Relaxed structures from a DFT study of Zr on Si's site at the quadruple Shockley stacking fault (4,4) on (0001) in SiC (P63mc); 4H polytype

They can include metastable forms, forms that only their symmetry keeps from distorting, and reference structures, such as a clean host or a free molecule. Many lattices were held, and may come from another functional. Learned potentials proposed many of the starting structures, and made any amorphous part.

A periodic cell with the fault and a point defect at one site (144 C, 143 Si and 1 Zr atoms), relaxed in r2SCAN:
288
Lattice="9.2277 -5.3276 0 0 10.6552 0 0 0 30.1986" pbc="T T T"
Si 4.614 -2.664 0.008
Si 7.689 -2.664 0.008
Si 0 0 0.008
Si 3.076 0 0.008
Si 6.152 0 0.008
Si 1.538 2.664 0.008
Si 4.614 2.664 0.008
Si 7.69 2.663 0.008
Si 0 5.327 0.008
Si 3.076 5.327 0.008
Si 6.152 5.327 0.008
Si 1.538 7.991 0.008
C 4.614 -2.664 1.899
C 7.69 -2.664 1.899
C 0 0 1.898
C 3.076 0 1.899
C 6.152 0 1.898
C 1.538 2.664 1.899
C 4.614 2.664 1.899
C 7.689 2.664 1.899
C 0 5.327 1.899
C 3.076 5.327 1.898
C 6.152 5.327 1.899
C 1.538 7.991 1.899
Si 6.152 -3.552 2.522
Si 1.537 -0.888 2.522
Si 4.614 -0.888 2.522
Si 7.689 -0.888 2.522
Si 0 1.775 2.522
Si 3.076 1.776 2.522
Si 6.152 1.775 2.522
Si 1.538 4.44 2.522
Si 4.613 4.44 2.522
Si 7.69 4.439 2.522
Si 0 7.103 2.522
Si 3.076 7.103 2.522
C 6.152 -3.552 4.406
C 1.537 -0.888 4.406
C 4.614 -0.888 4.406
C 7.69 -0.888 4.407
C 0 1.775 4.406
C 3.076 1.776 4.406
C 6.152 1.775 4.406
C 1.538 4.44 4.406
C 4.613 4.44 4.406
C 7.69 4.439 4.407
C 0 7.103 4.406
C 3.076 7.103 4.407
Si 7.689 -4.44 5.037
Si 3.076 -1.775 5.035
Si 6.152 -1.776 5.037
Si 1.538 0.888 5.037
Si 4.614 0.888 5.037
Si 7.69 0.888 5.037
Si 0.001 3.551 5.035
Si 3.076 3.551 5.037
Si 6.151 3.551 5.035
Si 1.538 6.216 5.037
Si 4.614 6.216 5.037
Si 0 8.879 5.037
C 7.689 -4.44 6.928
C 3.076 -1.774 6.924
C 6.153 -1.776 6.928
C 1.538 0.888 6.928
C 4.614 0.888 6.928
C 7.691 0.887 6.928
C 0.002 3.551 6.924
C 3.076 3.551 6.928
C 6.15 3.55 6.924
C 1.538 6.216 6.928
C 4.614 6.216 6.928
C -0.001 8.879 6.928
Si 7.694 -0.89 7.549
Si 7.686 4.437 7.549
Si 3.076 7.108 7.549
Si 6.152 -3.552 7.554
Si 1.538 -0.888 7.551
Si 4.614 -0.888 7.551
Si 0.001 1.776 7.551
Si 3.076 1.776 7.552
Si 6.152 1.776 7.551
Si 1.538 4.439 7.551
Si 4.614 4.439 7.551
Si 0 7.103 7.554
C 6.152 -3.552 9.442
C 1.537 -0.887 9.436
C 4.616 -0.887 9.436
C 7.698 -0.893 9.431
C 0.001 1.774 9.436
C 3.076 1.776 9.438
C 6.152 1.774 9.436
C 1.54 4.44 9.436
C 4.613 4.44 9.436
C 7.682 4.435 9.431
C 0 7.103 9.441
C 3.076 7.112 9.431
Si 4.615 -2.661 10.066
Si 7.693 -2.666 10.066
Si 3.076 0 10.063
Si 6.163 -0.006 10.051
Si 1.539 2.664 10.063
Si 4.614 2.663 10.063
Si 7.687 2.662 10.066
Si 0.004 5.326 10.066
Si 3.077 5.34 10.051
Si 6.149 5.326 10.066
Si 9.218 5.321 10.051
Si 1.538 7.995 10.066
C 6.176 -0.014 11.924
C 9.205 5.314 11.924
C 3.077 5.354 11.924
C 4.616 -2.657 11.955
C 7.696 -2.669 11.955
C 3.077 0.002 11.954
C 1.54 2.663 11.954
C 4.613 2.663 11.954
C 7.685 2.659 11.955
C 0.008 5.325 11.955
C 6.146 5.325 11.955
C 1.537 7.998 11.955
Si 3.077 3.589 12.55
Si 3.077 -1.772 12.585
Si 6.162 -1.78 12.58
Si 1.506 0.869 12.55
Si 4.647 0.869 12.55
Si 7.699 0.882 12.58
Si 0.004 3.55 12.585
Si 6.149 3.55 12.585
Si 9.219 3.547 12.58
Si 1.54 6.225 12.58
Si 4.614 6.226 12.58
Si 7.682 6.21 12.58
C 1.36 0.785 14.398
C 4.793 0.785 14.398
C 3.077 3.758 14.398
C 3.077 -1.767 14.476
C 6.179 -1.8 14.471
C 7.725 0.877 14.471
C 0.009 3.547 14.476
C 6.144 3.547 14.476
C 9.202 3.528 14.471
C 7.656 6.205 14.471
C 1.531 6.25 14.471
C 4.622 6.25 14.471
Si 6.153 -3.552 15.106
Si 9.183 -3.568 15.099
Si 4.651 -0.919 15.099
Si 7.7 -0.893 15.106
Zr 3.077 1.776 15.11
Si 6.198 1.759 15.099
Si 7.682 4.435 15.106
Si 1.531 4.487 15.099
Si 4.623 4.487 15.099
Si 0.001 7.103 15.106
Si 3.077 7.114 15.106
Si 1.502 9.737 15.099
C 6.152 -3.552 17.003
C 1.534 -0.887 17.003
C 4.619 -0.887 17.003
C 7.692 -0.889 17.002
C -0.001 1.772 17.003
C 6.154 1.772 17.003
C 1.542 4.443 17.003
C 4.612 4.443 17.003
C 7.689 4.439 17.002
C 0.001 7.103 17.003
C 3.077 7.105 17.002
C 3.077 1.776 17.215
Si 3.077 -1.774 17.626
Si 6.156 -1.777 17.632
Si 7.693 0.885 17.632
Si 0.002 3.551 17.626
Si 6.151 3.551 17.627
Si 9.224 3.55 17.632
Si 1.54 6.219 17.632
Si 4.614 6.219 17.632
Si 7.687 6.213 17.632
Si 1.52 0.877 17.678
Si 4.633 0.877 17.678
Si 3.077 3.573 17.678
C 3.076 -1.773 19.516
C 6.156 -1.776 19.52
C 7.693 0.885 19.52
C 0.003 3.55 19.516
C 6.15 3.55 19.517
C 9.225 3.551 19.52
C 1.54 6.219 19.52
C 4.613 6.219 19.52
C 7.688 6.213 19.52
C 1.522 0.878 19.555
C 4.631 0.878 19.555
C 3.076 3.571 19.555
Si 4.615 -2.661 20.146
Si 7.692 -2.666 20.146
Si 7.688 2.661 20.146
Si 0.003 5.327 20.146
Si 6.149 5.327 20.146
Si 1.538 7.994 20.146
Si 3.076 -0.002 20.158
Si 6.163 -0.006 20.163
Si 1.537 2.665 20.158
Si 4.616 2.665 20.158
Si 3.076 5.34 20.163
Si 9.218 5.321 20.163
C 4.614 -2.662 22.034
C 7.692 -2.665 22.034
C 3.076 -0.002 22.042
C 6.159 -0.004 22.046
C 1.537 2.664 22.042
C 4.615 2.664 22.042
C 7.689 2.662 22.034
C 0.002 5.327 22.034
C 3.076 5.335 22.045
C 6.15 5.327 22.034
C 9.222 5.323 22.046
C 1.538 7.993 22.034
Si 6.152 -3.552 22.659
Si 9.227 -3.554 22.665
Si 4.616 -0.889 22.664
Si 7.695 -0.891 22.665
Si 3.076 1.776 22.665
Si 6.154 1.774 22.665
Si 1.539 4.441 22.665
Si 4.614 4.441 22.665
Si 7.686 4.437 22.665
Si 0.001 7.103 22.659
Si 3.076 7.108 22.665
Si 1.536 9.767 22.664
C 6.152 -3.552 24.545
C 1.538 -0.889 24.549
C 4.615 -0.889 24.549
C 7.692 -0.89 24.549
C -0.001 1.775 24.549
C 3.076 1.776 24.549
C 6.153 1.775 24.549
C 1.538 4.44 24.549
C 4.614 4.44 24.549
C 7.687 4.438 24.549
C 0 7.103 24.545
C 3.076 7.106 24.549
Si 3.076 -1.775 25.18
Si 6.153 -1.777 25.178
Si 1.538 0.887 25.178
Si 4.614 0.887 25.178
Si 7.691 0.887 25.178
Si 0.001 3.551 25.18
Si 3.076 3.552 25.179
Si 6.151 3.551 25.18
Si 1.538 6.216 25.178
Si 4.614 6.216 25.178
Si 7.689 6.214 25.178
Si -0.001 8.879 25.178
C 7.689 -4.44 27.068
C 3.076 -1.776 27.07
C 6.152 -1.777 27.068
C 1.538 0.888 27.069
C 4.614 0.888 27.069
C 7.69 0.887 27.068
C 0 3.551 27.07
C 3.076 3.552 27.069
C 6.151 3.551 27.07
C 1.538 6.216 27.068
C 4.614 6.216 27.068
C 0 8.879 27.068
Si 6.152 -3.552 27.692
Si 1.538 -0.888 27.692
Si 4.614 -0.888 27.692
Si 7.69 -0.888 27.692
Si 0 1.775 27.692
Si 3.076 1.776 27.692
Si 6.152 1.775 27.692
Si 1.538 4.44 27.692
Si 4.614 4.439 27.692
Si 7.689 4.439 27.692
Si 0 7.103 27.692
Si 3.076 7.103 27.692
C 6.152 -3.552 29.576
C 1.538 -0.888 29.576
C 4.614 -0.888 29.576
C 7.69 -0.888 29.576
C 0 1.776 29.576
C 3.076 1.776 29.576
C 6.152 1.776 29.577
C 1.538 4.44 29.576
C 4.614 4.44 29.576
C 7.689 4.439 29.576
C 0 7.103 29.576
C 3.076 7.103 29.576

A periodic cell with the fault and a point defect at one site (144 C, 143 Si and 1 Zr atoms), relaxed in r2SCAN:
288
Lattice="9.2277 -5.3276 0 0 10.6552 0 0 0 30.1986" pbc="T T T"
Si 7.69 -2.665 0.01
Si 3.076 -0.001 0.01
Si 6.152 -0.002 0.011
Si 1.538 2.663 0.01
Si 4.614 2.662 0.01
Si 7.69 2.662 0.011
Si 0 5.326 0.011
Si 3.076 5.326 0.011
Si 6.152 5.326 0.011
Si 1.538 7.99 0.01
Si 4.614 7.99 0.011
Si 0 10.654 0.01
C 7.69 -2.665 1.902
C 3.076 -0.002 1.902
C 6.152 -0.002 1.902
C 1.538 2.662 1.902
C 4.614 2.662 1.902
C 7.69 2.662 1.902
C 0 5.326 1.902
C 3.076 5.326 1.902
C 6.152 5.326 1.902
C 1.538 7.99 1.902
C 4.614 7.99 1.902
C 0 10.654 1.902
Si 4.614 -0.889 2.525
Si 7.69 -0.889 2.526
Si 0 1.774 2.525
Si 3.076 1.774 2.525
Si 6.152 1.774 2.526
Si 1.538 4.438 2.525
Si 4.614 4.438 2.526
Si 7.69 4.438 2.525
Si 0 7.102 2.525
Si 3.076 7.102 2.526
Si 6.152 7.102 2.525
Si 1.538 9.766 2.525
C 4.614 -0.889 4.41
C 7.69 -0.89 4.411
C 0 1.774 4.41
C 3.076 1.774 4.41
C 6.152 1.774 4.411
C 1.538 4.438 4.41
C 4.614 4.438 4.411
C 7.69 4.438 4.411
C 0 7.102 4.411
C 3.076 7.102 4.411
C 6.152 7.102 4.411
C 1.538 9.766 4.41
Si 6.151 -1.777 5.041
Si 1.538 0.886 5.041
Si 4.613 0.887 5.041
Si 7.69 0.887 5.041
Si 0 3.55 5.041
Si 3.076 3.55 5.041
Si 6.152 3.55 5.041
Si 1.538 6.214 5.041
Si 4.614 6.214 5.041
Si 7.69 6.214 5.041
Si 0 8.878 5.041
Si 3.076 8.878 5.041
C 7.691 -4.441 6.932
C 3.076 -1.777 6.932
C 6.152 -1.777 6.932
C 1.538 0.887 6.933
C 4.614 0.887 6.932
C 7.69 0.887 6.931
C 3.076 3.55 6.932
C 0.001 3.55 6.932
C 6.153 3.551 6.933
C 1.538 6.214 6.933
C 4.614 6.214 6.931
C 0.001 8.879 6.932
Si 6.152 -3.553 7.555
Si 1.538 -0.889 7.557
Si 4.613 -0.889 7.557
Si 7.69 -0.889 7.555
Si 0.001 1.774 7.557
Si 3.076 1.774 7.557
Si 6.152 1.775 7.555
Si 1.538 4.437 7.557
Si 4.614 4.438 7.555
Si 7.691 4.439 7.557
Si 0 7.103 7.555
Si 3.076 7.102 7.555
C 6.153 -3.553 9.439
C 1.539 -0.888 9.444
C 4.613 -0.888 9.444
C 7.691 -0.889 9.439
C 0.001 1.775 9.444
C 3.076 1.775 9.444
C 6.152 1.774 9.439
C 1.539 4.437 9.444
C 4.614 4.439 9.439
C 7.692 4.44 9.444
C 0.001 7.103 9.439
C 3.077 7.103 9.439
Si 4.616 -2.666 10.065
Si 7.69 -2.664 10.067
Si 0.003 0 10.072
Si 3.075 0 10.072
Si 6.154 -0.002 10.065
Si 1.539 2.66 10.072
Si 4.615 2.663 10.067
Si 7.689 2.662 10.065
Si 0.001 5.328 10.065
Si 3.077 5.328 10.065
Si 6.151 5.326 10.065
Si 1.539 7.99 10.067
C 4.619 -2.666 11.949
C 6.156 -0.003 11.949
C 7.687 2.662 11.949
C 0.001 5.331 11.949
C 3.077 5.331 11.949
C 6.15 5.325 11.949
C 7.691 -2.664 11.953
C 0.003 0 11.964
C 3.075 0 11.964
C 1.539 2.661 11.964
C 4.615 2.663 11.952
C 1.539 7.991 11.952
Si 6.154 -1.777 12.58
Si 1.539 0.887 12.604
Si 4.622 0.885 12.574
Si 7.691 0.888 12.578
Si 9.223 3.546 12.574
Si 0 3.558 12.574
Si 3.079 3.558 12.574
Si 6.152 3.551 12.58
Si 1.539 6.216 12.58
Si 4.615 6.215 12.578
Si 7.684 6.213 12.574
Si 3.083 8.874 12.574
C 6.153 -1.776 14.469
C 9.225 -1.759 14.452
C 1.539 0.888 14.527
C 4.631 0.883 14.452
C 7.691 0.888 14.463
C 9.216 3.54 14.452
C 3.081 3.568 14.452
C 6.152 3.551 14.469
C 1.539 6.216 14.469
C 4.615 6.215 14.463
C 7.674 6.21 14.452
C 3.089 8.867 14.452
Si 9.18 -3.524 15.078
Si 4.615 -0.888 15.096
Si 7.685 -0.881 15.102
Si 3.126 1.804 15.078
Si 6.162 1.777 15.102
Si 9.225 1.767 15.102
Si 1.539 4.44 15.096
Si 4.62 4.447 15.102
Si 7.691 4.439 15.096
Si 3.081 7.095 15.102
Si 6.144 7.104 15.102
Si 1.539 9.71 15.078
C 9.026 -3.435 16.918
C 3.279 1.892 16.918
C 1.539 9.534 16.918
C 4.607 -0.884 16.993
C 7.664 -0.86 16.997
C 9.217 1.738 16.998
C 6.191 1.784 16.998
C 1.539 4.431 16.993
C 7.698 4.444 16.993
C 4.641 4.468 16.998
C 3.088 7.066 16.997
C 6.115 7.112 16.997
Si 6.145 -1.772 17.623
Si 9.193 -1.738 17.62
Zr 1.539 0.888 17.554
Si 4.665 0.899 17.62
Si 7.691 0.888 17.631
Si 9.213 3.502 17.619
Si 3.112 3.589 17.62
Si 6.16 3.556 17.623
Si 1.539 6.207 17.623
Si 4.615 6.215 17.631
Si 7.64 6.227 17.619
Si 3.092 8.83 17.619
C 3.078 -1.778 19.513
C 6.151 -1.775 19.513
C 4.617 0.887 19.513
C 7.69 0.888 19.52
C 0 3.554 19.513
C 3.077 3.554 19.513
C 6.154 3.552 19.513
C 1.538 6.214 19.513
C 4.614 6.215 19.52
C 7.688 6.215 19.513
C -0.001 8.877 19.513
C 1.539 0.888 19.69
Si 4.616 -2.665 20.146
Si 7.69 -2.664 20.142
Si 6.154 -0.002 20.146
Si 4.615 2.664 20.142
Si 7.689 2.663 20.146
Si 0.001 5.329 20.146
Si 3.076 5.329 20.146
Si 6.151 5.326 20.146
Si 1.539 7.99 20.141
Si 3.087 -0.006 20.176
Si 1.539 2.675 20.176
Si 9.218 5.321 20.176
C 4.617 -2.664 22.034
C 7.691 -2.665 22.031
C 6.154 -0.002 22.034
C 4.613 2.663 22.031
C 7.688 2.663 22.034
C 0.002 5.329 22.034
C 3.075 5.329 22.034
C 6.151 5.325 22.034
C 1.538 7.992 22.03
C 3.091 -0.009 22.058
C 1.539 2.681 22.058
C 9.213 5.318 22.058
Si 6.153 -3.554 22.659
Si 4.622 -0.893 22.672
Si 7.692 -0.889 22.659
Si 0 1.776 22.666
Si 3.077 1.776 22.666
Si 6.151 1.774 22.659
Si 1.539 4.448 22.672
Si 4.612 4.439 22.659
Si 7.682 4.435 22.672
Si 0 7.105 22.659
Si 3.077 7.105 22.659
Si 1.538 9.766 22.666
C 6.153 -3.553 24.546
C 7.691 -0.889 24.546
C 6.151 1.774 24.546
C 4.613 4.438 24.546
C 0 7.104 24.546
C 3.076 7.104 24.546
C 4.619 -0.892 24.555
C -0.001 1.775 24.551
C 3.077 1.775 24.551
C 1.538 4.445 24.555
C 7.685 4.436 24.555
C 1.538 9.766 24.551
Si 3.078 -1.777 25.18
Si 6.156 -1.779 25.181
Si 1.538 0.887 25.179
Si 4.615 0.886 25.18
Si 7.69 0.887 25.176
Si 6.149 3.549 25.181
Si 0.001 3.552 25.18
Si 3.076 3.552 25.18
Si 9.227 3.551 25.18
Si 1.538 6.218 25.181
Si 4.614 6.215 25.176
Si 7.689 6.213 25.18
C 3.076 -1.777 27.071
C 6.154 -1.778 27.071
C 1.538 0.887 27.07
C 4.614 0.886 27.07
C 7.69 0.887 27.068
C 6.15 3.549 27.071
C 0 3.551 27.071
C 3.076 3.551 27.071
C 1.538 6.216 27.071
C 4.614 6.214 27.069
C 7.69 6.214 27.071
C 0 8.878 27.071
Si 4.615 -0.89 27.693
Si 7.691 -0.889 27.694
Si 0 1.775 27.693
Si 3.076 1.775 27.693
Si 6.152 1.774 27.694
Si 1.538 4.439 27.693
Si 4.613 4.439 27.694
Si 7.689 4.438 27.693
Si 0 7.103 27.694
Si 3.077 7.103 27.694
Si 6.152 7.102 27.694
Si 1.538 9.766 27.693
C 4.614 -0.889 29.578
C 7.69 -0.889 29.579
C 0 1.774 29.578
C 3.076 1.774 29.578
C 6.152 1.774 29.579
C 1.538 4.439 29.578
C 4.614 4.439 29.579
C 7.69 4.438 29.578
C 0 7.102 29.579
C 3.076 7.102 29.579
C 6.152 7.102 29.579
C 1.538 9.766 29.578

A periodic cell with the fault and a point defect at one site (144 C, 143 Si and 1 Zr atoms), relaxed in r2SCAN:
288
Lattice="9.2277 -5.3276 0 0 10.6552 0 0 0 30.1986" pbc="T T T"
Si 4.615 -2.664 0.004
Si 7.691 -2.664 0.005
Si 0.001 0 0.005
Si 3.077 0 0.005
Si 6.153 0 0.004
Si 1.539 2.664 0.005
Si 4.615 2.664 0.005
Si 7.69 2.664 0.004
Si 0.001 5.328 0.004
Si 3.077 5.328 0.004
Si 6.152 5.328 0.004
Si 1.539 7.992 0.005
C 4.615 -2.663 1.895
C 7.69 -2.664 1.895
C 0 0 1.895
C 3.077 0 1.896
C 6.152 0 1.895
C 1.538 2.664 1.896
C 4.614 2.664 1.895
C 7.69 2.664 1.895
C 0.001 5.328 1.895
C 3.076 5.328 1.895
C 6.152 5.327 1.895
C 1.538 7.992 1.895
Si 6.152 -3.552 2.518
Si 1.538 -0.888 2.519
Si 4.615 -0.888 2.519
Si 7.691 -0.887 2.518
Si 0.001 1.776 2.519
Si 3.076 1.776 2.519
Si 6.152 1.775 2.518
Si 1.538 4.44 2.519
Si 4.614 4.44 2.518
Si 7.69 4.44 2.519
Si 0 7.104 2.518
Si 3.077 7.104 2.518
C 1.538 -0.888 4.403
C 4.615 -0.889 4.404
C 7.691 -0.887 4.402
C 0 1.776 4.403
C 3.076 1.776 4.403
C 6.152 1.775 4.402
C 9.227 1.776 4.402
C 1.538 4.441 4.404
C 4.613 4.441 4.402
C 7.689 4.439 4.404
C 3.077 7.104 4.402
C 6.152 7.102 4.402
Si 7.69 -4.44 5.033
Si 3.076 -1.776 5.033
Si 6.155 -1.778 5.031
Si 1.538 0.888 5.034
Si 4.614 0.888 5.033
Si 7.69 0.888 5.035
Si 6.148 3.55 5.031
Si 0 3.552 5.033
Si 3.076 3.552 5.033
Si 1.538 6.22 5.031
Si 4.614 6.216 5.035
Si 0 8.879 5.033
C 3.077 -1.775 6.923
C 6.159 -1.781 6.919
C 1.538 0.888 6.926
C 4.613 0.886 6.924
C 7.689 0.888 6.928
C 6.143 3.547 6.919
C 0.001 3.553 6.924
C 3.074 3.553 6.924
C 9.226 3.553 6.923
C 1.538 6.225 6.919
C 4.613 6.215 6.928
C 7.689 6.214 6.923
Si 1.538 -0.888 7.548
Si 4.624 -0.894 7.536
Si -0.001 1.776 7.548
Si 3.076 1.776 7.548
Si 7.679 4.433 7.536
Si 1.538 4.452 7.536
Si 6.154 -3.554 7.551
Si 7.692 -0.889 7.551
Si 6.149 1.774 7.551
Si 4.61 4.438 7.551
Si -0.001 7.107 7.551
Si 3.076 7.107 7.551
C 1.537 -0.887 9.439
C 4.636 -0.902 9.409
C 7.696 -0.89 9.439
C 0.001 1.775 9.439
C 3.074 1.775 9.439
C 6.146 1.77 9.439
C 9.225 1.782 9.439
C 4.607 4.437 9.439
C 7.666 4.426 9.409
C 1.537 4.465 9.41
C 3.077 7.11 9.439
C 6.156 7.098 9.439
Si 3.107 -0.019 10.035
Si 1.537 2.7 10.035
Si 9.195 5.309 10.035
Si 4.622 -2.668 10.065
Si 7.692 -2.666 10.069
Si 6.159 -0.006 10.065
Si 4.611 2.662 10.069
Si 7.68 2.66 10.065
Si 0 5.337 10.065
Si 3.074 5.337 10.065
Si 6.143 5.322 10.065
Si 1.537 7.994 10.069
C 3.251 -0.102 11.883
C 1.537 2.867 11.884
C 9.05 5.225 11.883
C 7.695 -2.668 11.96
C 6.183 -0.011 11.958
C 9.219 0.032 11.958
C 7.664 2.64 11.958
C 4.607 2.66 11.96
C 6.119 5.317 11.958
C 3.083 5.36 11.958
C 1.537 7.998 11.96
C 4.638 7.968 11.958
Si 6.158 -1.781 12.588
Si 9.215 -1.732 12.581
Zr 1.537 0.887 12.597
Si 4.657 0.876 12.581
Si 7.689 0.887 12.588
Si 6.144 3.547 12.588
Si 9.195 3.518 12.581
Si 3.087 3.595 12.581
Si 1.537 6.224 12.588
Si 4.613 6.215 12.588
Si 7.645 6.203 12.581
Si 3.107 8.846 12.581
C 7.69 -4.441 14.478
C 3.075 -1.776 14.478
C 6.151 -1.777 14.479
C 4.613 0.887 14.478
C 7.689 0.887 14.478
C 0 3.551 14.478
C 3.075 3.551 14.478
C 6.151 3.551 14.479
C 1.537 6.215 14.479
C 4.613 6.215 14.478
C -0.001 8.879 14.478
C 1.537 0.887 14.709
Si 4.613 -0.889 15.114
Si 7.688 -0.887 15.113
Si 6.153 1.775 15.113
Si 9.226 1.774 15.113
Si 1.537 4.439 15.114
Si 4.614 4.441 15.113
Si 7.689 4.439 15.114
Si 3.076 7.101 15.113
Si 6.149 7.103 15.113
Si 9.21 -3.542 15.16
Si 3.092 1.785 15.16
Si 1.537 9.747 15.16
C 9.209 -3.542 17.043
C 4.611 -0.887 17.009
C 7.687 -0.887 17.007
C 3.094 1.786 17.043
C 6.154 1.776 17.007
C 9.227 1.773 17.007
C 1.537 4.437 17.009
C 4.615 4.441 17.007
C 7.691 4.44 17.009
C 3.076 7.1 17.007
C 6.149 7.104 17.007
C 1.538 9.745 17.043
Si 6.15 -1.776 17.633
Si 9.223 -1.77 17.646
Si 1.538 0.887 17.633
Si 4.621 0.888 17.646
Si 7.689 0.887 17.632
Si 9.223 3.544 17.646
Si 3.08 3.558 17.646
Si 6.152 3.552 17.633
Si 1.537 6.214 17.633
Si 4.613 6.215 17.632
Si 7.681 6.215 17.645
Si 3.079 8.871 17.646
C 3.08 -1.779 19.528
C 6.153 -1.777 19.52
C 1.538 0.887 19.522
C 4.618 0.885 19.528
C 7.69 0.887 19.52
C 9.223 3.549 19.528
C 0 3.556 19.528
C 3.076 3.556 19.528
C 6.151 3.55 19.52
C 1.538 6.216 19.52
C 4.614 6.215 19.52
C 7.685 6.213 19.528
Si 4.616 -2.666 20.15
Si 7.689 -2.664 20.149
Si 3.076 -0.001 20.149
Si 1.538 2.664 20.149
Si 4.614 2.663 20.149
Si 7.687 2.662 20.15
Si 0 5.33 20.15
Si 3.075 5.33 20.15
Si 6.149 5.325 20.15
Si 1.538 7.991 20.149
Si -0.001 10.654 20.149
Si 6.154 -0.002 20.15
C 4.615 -2.665 22.035
C 7.69 -2.665 22.035
C 0 -0.001 22.035
C 3.076 -0.001 22.035
C 6.153 -0.001 22.035
C 1.538 2.664 22.035
C 4.614 2.663 22.035
C 7.688 2.662 22.035
C 0 5.329 22.035
C 3.076 5.329 22.035
C 6.151 5.326 22.035
C 1.538 7.991 22.035
Si 6.152 -3.553 22.66
Si 1.538 -0.888 22.659
Si 4.615 -0.889 22.659
Si 7.691 -0.889 22.66
Si 0 1.775 22.659
Si 3.076 1.775 22.659
Si 6.152 1.775 22.66
Si 1.538 4.44 22.659
Si 4.613 4.439 22.66
Si 7.689 4.439 22.659
Si 0 7.104 22.66
Si 3.076 7.104 22.66
C 6.152 -3.553 24.545
C 1.539 -0.888 24.544
C 4.614 -0.888 24.544
C 7.69 -0.889 24.545
C 0 1.775 24.544
C 3.076 1.776 24.544
C 6.152 1.775 24.545
C 1.538 4.439 24.544
C 4.614 4.439 24.545
C 7.69 4.439 24.544
C 0 7.103 24.545
C 3.076 7.103 24.545
Si 7.69 -4.44 25.175
Si 3.076 -1.776 25.175
Si 6.152 -1.776 25.174
Si 1.539 0.888 25.174
Si 4.614 0.887 25.175
Si 7.69 0.887 25.175
Si 0.001 3.551 25.174
Si 3.076 3.551 25.175
Si 6.152 3.551 25.174
Si 1.538 6.215 25.174
Si 4.614 6.215 25.175
Si 0.001 8.879 25.174
C 7.691 -4.44 27.065
C 3.077 -1.776 27.065
C 6.152 -1.776 27.065
C 1.539 0.888 27.065
C 4.615 0.888 27.065
C 7.691 0.888 27.065
C 0.001 3.551 27.065
C 3.077 3.552 27.065
C 6.153 3.552 27.065
C 1.539 6.215 27.065
C 4.615 6.216 27.065
C 0.001 8.879 27.065
Si 6.153 -3.552 27.688
Si 1.539 -0.888 27.688
Si 4.614 -0.888 27.688
Si 7.69 -0.888 27.688
Si 0.001 1.776 27.688
Si 3.077 1.776 27.689
Si 6.152 1.776 27.688
Si 1.539 4.439 27.688
Si 4.615 4.439 27.688
Si 7.691 4.44 27.688
Si 0.001 7.104 27.688
Si 3.076 7.104 27.688
C 6.153 -3.552 29.572
C 1.539 -0.888 29.573
C 4.615 -0.888 29.573
C 7.691 -0.888 29.573
C 0.001 1.776 29.573
C 3.077 1.776 29.573
C 6.153 1.776 29.573
C 1.539 4.44 29.573
C 4.615 4.44 29.573
C 7.691 4.44 29.573
C 0.001 7.104 29.573
C 3.077 7.104 29.573
